Relaxed structures from a DFT study of the reaction N-H* + Hf(NEtMe)4 → N-Hf(NEtMe)3* + HNEtMe (first ligand exchange) on Si(100)-(2×1), with one NH2 and one H on each dimer, and every NH2 on the same side of the row

They can include metastable forms and reference structures, such as a clean host or a free molecule. Learned potentials proposed many of the starting structures, and made any amorphous part.

A slab (C9H51HfN7Si56), relaxed in r2SCAN+rVV10 with the first 32 atoms held:
124
Lattice="10.8715 0 0 0 10.8715 0 0 0 30" pbc="T T F"
H 0.806 0.806 6.005
H 6.239 0.804 6
H 1.912 1.912 6.005
H 7.35 1.914 6
H 3.524 3.524 6.005
H 8.957 3.522 6
H 4.63 4.63 6.005
H 10.068 4.632 6
H 0.804 6.239 6
H 6.242 6.242 6.005
H 7.348 7.348 6.005
H 1.914 7.35 6
H 3.522 8.957 6
H 8.959 8.959 6.005
H 4.632 10.068 6
H 10.066 10.066 6.005
Si 0 0 6.928
Si 5.436 0 6.928
Si 2.718 2.718 6.928
Si 8.154 2.718 6.928
Si 0 5.436 6.928
Si 5.436 5.436 6.928
Si 2.718 8.154 6.928
Si 8.154 8.154 6.928
Si 4.077 1.359 8.287
Si 9.513 1.359 8.287
Si 1.359 4.077 8.287
Si 6.795 4.077 8.287
Si 4.077 6.795 8.287
Si 9.513 6.795 8.287
Si 1.359 9.513 8.287
Si 6.795 9.513 8.287
Si 8.129 0.026 9.639
Si 5.447 2.702 9.648
Si 10.849 2.744 9.645
Si 8.179 5.414 9.644
Si 2.696 5.455 9.647
Si 0.027 8.119 9.64
Si 5.413 8.177 9.642
Si 2.744 10.852 9.641
Si 1.373 1.372 10.916
Si 4.062 4.075 10.943
Si 6.792 6.792 10.917
Si 9.514 9.506 10.898
Si 6.793 1.368 11.075
Si 9.519 4.086 11.087
Si 1.355 6.779 11.088
Si 4.076 9.512 11.08
Si 5.443 5.431 12.243
Si 8.159 8.154 12.222
Si 0.026 10.849 12.194
Si 2.695 2.728 12.283
Si 5.438 0.007 12.47
Si 8.157 2.722 12.473
Si 0.011 5.419 12.514
Si 2.723 8.137 12.471
Si 9.626 1.278 13.65
Si 4.007 1.425 13.733
Si 6.734 4.154 13.741
Si 4.163 6.727 13.726
Si 9.441 6.882 13.718
Si 6.878 9.451 13.705
Si 1.297 9.578 13.703
Si 1.409 3.984 13.825
Si 2.21 0.491 14.929
Si 4.935 3.22 14.947
Si 7.643 5.972 14.94
Si 10.376 8.673 14.934
Si 8.681 10.407 14.898
Si 0.444 2.158 15.037
Si 3.25 4.954 14.991
Si 5.949 7.69 14.961
H 2.607 0.076 16.315
H 7.675 1.082 16.341
H 8.013 5.63 16.345
H 10.811 8.233 16.286
H 5.316 2.841 16.351
N 8.236 0.244 16.493
N 10.714 2.366 16.636
N 3.051 5.491 16.637
N 5.657 8.24 16.598
H 5.039 9.04 16.673
H 2.462 6.299 16.794
H 7.63 10.483 17.014
H 0.133 3.245 17.058
H 5.321 7.525 17.234
H 2.868 4.799 17.35
H 8.773 4.123 17.797
H 8.548 8.971 17.969
Hf 9.874 1.157 18.162
H 9.951 7.947 18.211
H 1.183 8.808 18.176
H 1.933 1.839 18.307
N 10.352 10.017 18.351
H 1.507 10.511 18.424
C 9.473 8.88 18.545
C 0.847 9.697 18.74
H 6.674 3.257 18.884
C 8.605 4.206 18.874
H 6.246 0.841 18.984
H 1.584 4.255 18.988
N 8.151 1.782 19.067
H 8.181 5.192 19.068
C 1.709 2.122 19.342
H 3.241 3.656 19.266
C 7.663 3.116 19.353
H 9.572 4.138 19.377
H 7.605 10.636 19.367
C 7.211 0.776 19.515
N 0.291 1.929 19.583
C 2.194 3.554 19.566
H 9.185 8.728 19.596
H 2.304 1.447 19.985
C 1.048 9.453 20.233
H 7.498 3.224 20.439
H 2.098 9.248 20.452
H 6.994 0.874 20.589
H 2.127 3.85 20.614
H 0.462 8.603 20.584
H 0.741 10.336 20.797
C 10.808 2.202 20.963
H 9.779 1.892 21.155
H 0.011 3.267 21.225
H 0.59 1.657 21.663

A slab (C9H51HfN7Si56), relaxed in r2SCAN+rVV10 with the first 32 atoms held:
124
Lattice="10.8715 0 0 0 10.8715 0 0 0 30" pbc="T T F"
H 0.806 0.806 6.006
H 6.239 0.804 6
H 1.912 1.912 6.006
H 7.35 1.914 6
H 3.524 3.524 6.006
H 8.957 3.522 6
H 4.63 4.63 6.006
H 10.068 4.632 6
H 0.804 6.239 6
H 6.242 6.242 6.006
H 7.348 7.348 6.006
H 1.914 7.35 6
H 3.522 8.957 6
H 8.959 8.959 6.006
H 4.632 10.068 6
H 10.066 10.066 6.006
Si 0 0 6.928
Si 5.436 0 6.928
Si 2.718 2.718 6.928
Si 8.154 2.718 6.928
Si 0 5.436 6.928
Si 5.436 5.436 6.928
Si 2.718 8.154 6.928
Si 8.154 8.154 6.928
Si 4.077 1.359 8.287
Si 9.513 1.359 8.287
Si 1.359 4.077 8.287
Si 6.795 4.077 8.287
Si 4.077 6.795 8.287
Si 9.513 6.795 8.287
Si 1.359 9.513 8.287
Si 6.795 9.513 8.287
Si 8.128 0.028 9.639
Si 5.447 2.702 9.649
Si 10.847 2.744 9.643
Si 8.177 5.416 9.646
Si 2.698 5.457 9.647
Si 0.027 8.12 9.639
Si 5.414 8.175 9.644
Si 2.746 10.85 9.643
Si 1.37 1.37 10.911
Si 4.066 4.079 10.943
Si 6.79 6.793 10.926
Si 9.513 9.507 10.895
Si 6.791 1.366 11.076
Si 9.516 4.084 11.086
Si 1.359 6.783 11.087
Si 4.08 9.51 11.082
Si 8.156 8.164 12.225
Si 0.026 10.846 12.19
Si 2.693 2.73 12.271
Si 5.443 5.429 12.258
Si 5.441 0.005 12.476
Si 8.154 2.72 12.474
Si 0.012 5.421 12.502
Si 2.73 8.135 12.476
Si 9.62 1.272 13.645
Si 4 1.428 13.719
Si 4.162 6.723 13.745
Si 9.445 6.884 13.703
Si 6.882 9.455 13.726
Si 1.305 9.582 13.7
Si 1.407 3.985 13.81
Si 6.738 4.149 13.756
Si 2.203 0.507 14.921
Si 4.925 3.212 14.945
Si 7.662 5.973 14.938
Si 10.389 8.664 14.923
Si 8.705 10.398 14.913
Si 0.426 2.172 15.021
Si 3.238 4.942 14.999
Si 5.957 7.682 14.973
H 2.624 0.095 16.298
H 5.275 2.811 16.348
H 8.08 5.657 16.334
H 10.81 8.235 16.285
H 7.701 0.983 16.444
N 8.337 0.192 16.544
N 10.665 2.414 16.601
N 5.67 8.213 16.616
N 3.012 5.436 16.658
H 5.061 9.018 16.703
H 2.428 6.246 16.822
H 0.063 3.312 16.998
H 7.704 3.279 17.147
H 7.822 10.388 17.107
H 5.333 7.494 17.246
H 2.784 4.718 17.333
H 1.995 2.237 18.126
H 6.882 4.48 18.134
Hf 9.977 1.209 18.205
C 7.635 3.691 18.159
H 1.569 9.048 18.175
H 10.311 8.07 18.286
H 8.861 9.066 18.324
H 1.782 10.78 18.34
H 8.599 4.15 18.392
N 10.672 10.148 18.425
C 9.874 8.978 18.726
C 1.208 9.934 18.729
H 6.278 2.215 18.943
N 8.255 1.573 19.242
C 1.773 2.491 19.166
C 7.275 2.631 19.179
H 2.009 3.56 19.3
N 0.396 2.182 19.491
H 2.481 1.934 19.802
H 9.769 8.789 19.805
H 6.956 0.081 20.027
H 7.17 3.101 20.172
C 1.524 9.774 20.213
C 7.908 0.59 20.251
H 8.681 10.693 20.34
H 2.602 9.675 20.367
H 9.819 4.355 20.45
H 1.048 8.89 20.638
H 0.666 4.66 20.735
H 1.175 10.652 20.761
C 0.078 2.561 20.862
C 10.684 4.054 21.045
H 7.801 1.054 21.243
H 10.065 2.01 21.189
H 0.9 2.255 21.53
H 10.476 4.285 22.093

A slab (C9H51HfN7Si56), relaxed in r2SCAN+rVV10 with the first 32 atoms held:
124
Lattice="10.8715 0 0 0 10.8715 0 0 0 30" pbc="T T F"
H 0.806 0.806 6.005
H 6.239 0.804 6
H 1.912 1.912 6.005
H 7.35 1.914 6
H 3.524 3.524 6.005
H 8.957 3.522 6
H 4.63 4.63 6.005
H 10.068 4.632 6
H 0.804 6.239 6
H 6.242 6.242 6.005
H 7.348 7.348 6.005
H 1.914 7.35 6
H 3.522 8.957 6
H 8.959 8.959 6.005
H 4.632 10.068 6
H 10.066 10.066 6.005
Si 0 0 6.928
Si 5.436 0 6.928
Si 2.718 2.718 6.928
Si 8.154 2.718 6.928
Si 0 5.436 6.928
Si 5.436 5.436 6.928
Si 2.718 8.154 6.928
Si 8.154 8.154 6.928
Si 4.077 1.359 8.287
Si 9.513 1.359 8.287
Si 1.359 4.077 8.287
Si 6.795 4.077 8.287
Si 4.077 6.795 8.287
Si 9.513 6.795 8.287
Si 1.359 9.513 8.287
Si 6.795 9.513 8.287
Si 8.134 0.025 9.646
Si 5.465 2.697 9.642
Si 10.845 2.739 9.647
Si 8.174 5.408 9.64
Si 2.696 5.459 9.642
Si 0.023 8.138 9.645
Si 5.411 8.176 9.643
Si 2.734 10.849 9.642
Si 1.348 1.35 10.924
Si 4.087 4.083 10.914
Si 6.791 6.786 10.913
Si 9.522 9.527 10.93
Si 6.806 1.368 11.086
Si 9.5 4.07 11.085
Si 1.357 6.796 11.077
Si 4.071 9.514 11.076
Si 2.734 2.706 12.207
Si 8.166 8.136 12.212
Si 10.868 0.01 12.282
Si 5.437 5.437 12.252
Si 5.442 0.002 12.46
Si 8.161 2.713 12.516
Si 10.868 5.428 12.464
Si 2.721 8.147 12.477
Si 4.009 1.425 13.706
Si 1.431 3.98 13.671
Si 4.15 6.73 13.738
Si 9.444 6.863 13.717
Si 6.88 9.433 13.671
Si 1.293 9.566 13.738
Si 9.596 1.301 13.803
Si 6.715 4.151 13.755
Si 2.224 0.5 14.92
Si 4.894 3.228 14.938
Si 3.181 4.928 14.928
Si 7.641 5.964 14.942
Si 5.953 7.689 14.949
Si 10.346 8.662 14.935
Si 0.542 2.247 15.013
Si 8.603 10.375 14.964
H 2.654 0.147 16.312
H 10.71 8.235 16.327
H 5.208 2.862 16.357
H 8.012 5.635 16.356
N 7.945 10.812 16.495
N 0.313 2.831 16.619
N 2.627 5.231 16.57
N 5.691 8.258 16.588
H 0.843 3.706 16.7
H 2.035 6.044 16.699
H 5.041 9.03 16.683
H 7.415 10.106 16.991
H 8.409 0.588 17.123
H 3.331 5.22 17.296
H 5.47 7.559 17.285
H 7.171 2.606 17.489
H 8.543 3.713 17.532
H 10.534 10.519 17.676
H 1.288 9.869 17.793
C 7.929 3.049 18.15
H 10.135 5.983 18.367
C 0.464 10.277 18.39
Hf 10.77 2.272 18.564
N 8.76 2.023 18.765
H 3.568 0.864 18.922
H 7.41 3.679 18.886
H 7.122 0.737 19.028
H 0.075 9.471 19.031
H 3.235 10.004 18.954
N 0.834 0.577 19.165
H 2.439 3.268 19.306
H 0.65 6.618 19.263
H 2.228 5.011 19.412
C 10.517 6.201 19.368
C 3.243 0.039 19.561
C 8.012 1.077 19.58
H 8.638 0.193 19.748
N 0.454 3.862 19.678
C 1.884 4.057 19.831
H 9.886 6.974 19.813
C 1.864 0.329 20.154
C 10.516 4.936 20.227
H 9.488 4.573 20.326
H 3.983 10.773 20.353
H 1.932 1.205 20.807
H 6.928 2.513 20.805
H 1.564 10.358 20.798
C 7.576 1.643 20.928
H 2.19 4.023 20.887
H 10.86 5.18 21.244
H 7.02 0.895 21.498
H 8.447 1.946 21.514
